Relaxed structures: P63/mmc GaS(0001) on P-3m1 BaMg2Sb2(0001)

7 cells of GaS(0001) on 4 of BaMg2Sb2(0001), with [41-50] along [11-20]; the film is strained by +0.9% and +0.9% in the plane and −0.2% along its normal. The learned potential PET-MAD placed the film on the substrate, for up to three pairs of terminations. DFT then relaxed up to 6 Å on each side of the interface, with the rest of the substrate held and the rest of the film rigid, and the same atoms of each slab alone.

The interface (12 Ba, 42 Ga, 24 Mg, 42 S and 24 Sb atoms), relaxed in r2SCAN+rVV10:
144
Lattice="9.5518 0 0 -4.7759 8.2721 0 0 0 60.48" pbc="T T F"
Mg 2.383 1.381 7.751
Mg 7.159 1.381 7.751
Mg -0.004 5.517 7.751
Mg 4.771 5.517 7.751
Sb -0.002 2.758 8.285
Sb 4.774 2.758 8.285
Sb -2.39 6.894 8.285
Sb 2.386 6.894 8.285
Ba 0.001 0.003 10.589
Ba 4.777 0.003 10.589
Ba -2.387 4.139 10.589
Ba 2.389 4.139 10.589
Sb 2.388 1.379 12.772
Sb 7.164 1.379 12.772
Sb 0 5.515 12.772
Sb 4.776 5.515 12.772
Mg 0 2.757 13.649
Mg 4.776 2.757 13.649
Mg -2.388 6.893 13.649
Mg 2.388 6.893 13.649
Mg 2.388 1.379 15.667
Mg 7.164 1.379 15.667
Mg 0 5.515 15.667
Mg 4.776 5.515 15.667
Sb 0 2.757 16.545
Sb 4.776 2.757 16.545
Sb -2.388 6.893 16.545
Sb 2.388 6.893 16.545
Ba 0 0 18.733
Ba 4.776 0 18.733
Ba -2.388 4.136 18.733
Ba 2.388 4.136 18.733
Sb 2.388 1.379 20.921
Sb 7.164 1.379 20.921
Sb 0 5.515 20.921
Sb 4.776 5.515 20.921
Mg 0 2.757 21.798
Mg 4.776 2.757 21.798
Mg -2.388 6.893 21.798
Mg 2.388 6.893 21.798
Mg 2.388 1.379 23.816
Mg 7.164 1.379 23.816
Mg 0 5.515 23.816
Mg 4.776 5.515 23.816
Sb 0 2.757 24.694
Sb 4.776 2.757 24.694
Sb -2.388 6.893 24.694
Sb 2.388 6.893 24.694
Ba 4.77 0.013 26.874
Ba 2.378 4.122 26.874
Ba 7.163 4.134 26.874
Ba -4.762 8.269 26.874
Sb 7.188 1.382 29.123
Sb -0.022 5.54 29.126
Sb 4.756 5.486 29.123
Sb 2.381 1.38 29.167
Mg 2.385 6.894 29.699
Mg 4.813 2.732 29.811
Mg -0.008 2.806 29.807
Mg -2.435 6.869 29.799
S 8.479 0.163 32.733
S 5.706 2.556 32.716
S -0.373 3.667 32.717
S 3.023 4.905 32.731
S -3.074 6.115 32.72
S 0.306 7.265 32.735
S 2.343 1.353 32.827
Ga 6.431 0.574 33.785
Ga 0.286 1.717 33.846
Ga 3.687 2.952 33.845
Ga 7.121 4.112 33.758
Ga 0.979 5.286 33.784
Ga 4.398 6.476 33.785
Ga -1.72 7.663 33.848
Ga 6.437 0.575 36.233
Ga 7.119 4.111 36.224
Ga 0.971 5.289 36.232
Ga 4.396 6.47 36.233
Ga 0.291 1.746 36.26
Ga 3.708 2.935 36.26
Ga -1.747 7.653 36.262
S 8.483 0.172 37.301
S 2.343 1.354 37.301
S 5.754 2.535 37.301
S -0.386 3.717 37.301
S 3.025 4.899 37.301
S -3.115 6.081 37.301
S 0.296 7.262 37.301
S 6.435 0.568 40.457
S 0.294 1.75 40.457
S 3.706 2.931 40.457
S 7.117 4.113 40.457
S 0.977 5.295 40.457
S 4.388 6.476 40.457
S -1.752 7.658 40.457
Ga 8.482 0.173 41.52
Ga 2.341 1.355 41.52
Ga 5.752 2.537 41.52
Ga -0.388 3.719 41.52
Ga 3.023 4.9 41.52
Ga -3.117 6.082 41.52
Ga 0.294 7.264 41.52
Ga 8.483 0.172 43.959
Ga 2.343 1.353 43.959
Ga 5.754 2.535 43.959
Ga -0.386 3.717 43.959
Ga 3.025 4.898 43.959
Ga -3.115 6.08 43.959
Ga 0.296 7.262 43.959
S 6.437 0.566 45.019
S 0.296 1.748 45.019
S 3.708 2.929 45.019
S 7.119 4.111 45.019
S 0.979 5.293 45.019
S 4.39 6.475 45.019
S -1.75 7.656 45.019
S 8.481 0.172 48.175
S 2.341 1.354 48.175
S 5.752 2.536 48.175
S -0.389 3.717 48.175
S 3.023 4.899 48.175
S -3.118 6.081 48.175
S 0.294 7.263 48.175
Ga 6.435 0.568 49.237
Ga 0.295 1.749 49.237
Ga 3.706 2.931 49.237
Ga 7.118 4.113 49.237
Ga 0.977 5.295 49.237
Ga 4.388 6.476 49.237
Ga -1.752 7.658 49.237
Ga 6.435 0.568 51.683
Ga 0.294 1.749 51.683
Ga 3.705 2.931 51.683
Ga 7.117 4.113 51.683
Ga 0.976 5.295 51.683
Ga 4.388 6.476 51.683
Ga -1.753 7.658 51.683
S 8.48 0.174 52.751
S 2.34 1.356 52.751
S 5.751 2.538 52.751
S -0.389 3.72 52.751
S 3.022 4.901 52.751
S -3.118 6.083 52.751
S 0.293 7.265 52.751

The strained slab of P63/mmc GaS(0001) alone (42 Ga and 42 S atoms), relaxed in r2SCAN+rVV10:
84
Lattice="9.5518 0 0 -4.7759 8.2721 0 0 0 33.6" pbc="T T F"
S 8.478 0.172 6.789
S 2.337 1.354 6.789
S 5.749 2.536 6.789
S -0.392 3.718 6.789
S 3.02 4.899 6.789
S -3.121 6.081 6.789
S 0.291 7.263 6.789
Ga 6.431 0.566 7.856
Ga 0.29 1.748 7.856
Ga 3.702 2.929 7.856
Ga 7.113 4.111 7.856
Ga 0.973 5.293 7.856
Ga 4.384 6.475 7.856
Ga -1.756 7.656 7.856
Ga 6.435 0.565 10.299
Ga 0.295 1.746 10.299
Ga 3.706 2.928 10.299
Ga 7.117 4.11 10.299
Ga 0.977 5.292 10.299
Ga 4.388 6.473 10.299
Ga -1.752 7.655 10.299
S 8.482 0.172 11.361
S 2.341 1.354 11.361
S 5.753 2.535 11.361
S -0.388 3.717 11.361
S 3.024 4.899 11.361
S -3.117 6.081 11.361
S 0.295 7.262 11.361
S 6.433 0.568 14.517
S 0.293 1.75 14.517
S 3.704 2.931 14.517
S 7.116 4.113 14.517
S 0.975 5.295 14.517
S 4.386 6.477 14.517
S -1.754 7.658 14.517
Ga 8.48 0.173 15.581
Ga 2.34 1.355 15.581
Ga 5.751 2.537 15.581
Ga -0.39 3.719 15.581
Ga 3.022 4.9 15.581
Ga -3.119 6.082 15.581
Ga 0.293 7.264 15.581
Ga 8.482 0.172 18.02
Ga 2.341 1.353 18.02
Ga 5.753 2.535 18.02
Ga -0.388 3.717 18.02
Ga 3.024 4.899 18.02
Ga -3.117 6.08 18.02
Ga 0.294 7.262 18.02
S 6.435 0.566 19.079
S 0.295 1.748 19.079
S 3.706 2.93 19.079
S 7.117 4.111 19.079
S 0.977 5.293 19.079
S 4.388 6.475 19.079
S -1.752 7.657 19.079
S 8.479 0.172 22.236
S 2.339 1.354 22.236
S 5.75 2.536 22.236
S -0.39 3.717 22.236
S 3.021 4.899 22.236
S -3.119 6.081 22.236
S 0.292 7.263 22.236
Ga 6.434 0.568 23.297
Ga 0.293 1.75 23.297
Ga 3.705 2.931 23.297
Ga 7.116 4.113 23.297
Ga 0.976 5.295 23.297
Ga 4.387 6.476 23.297
Ga -1.754 7.658 23.297
Ga 6.433 0.568 25.744
Ga 0.293 1.75 25.744
Ga 3.704 2.931 25.744
Ga 7.115 4.113 25.744
Ga 0.975 5.295 25.744
Ga 4.386 6.476 25.744
Ga -1.754 7.658 25.744
S 8.479 0.175 26.811
S 2.338 1.356 26.811
S 5.75 2.538 26.811
S -0.391 3.72 26.811
S 3.021 4.902 26.811
S -3.12 6.083 26.811
S 0.292 7.265 26.811
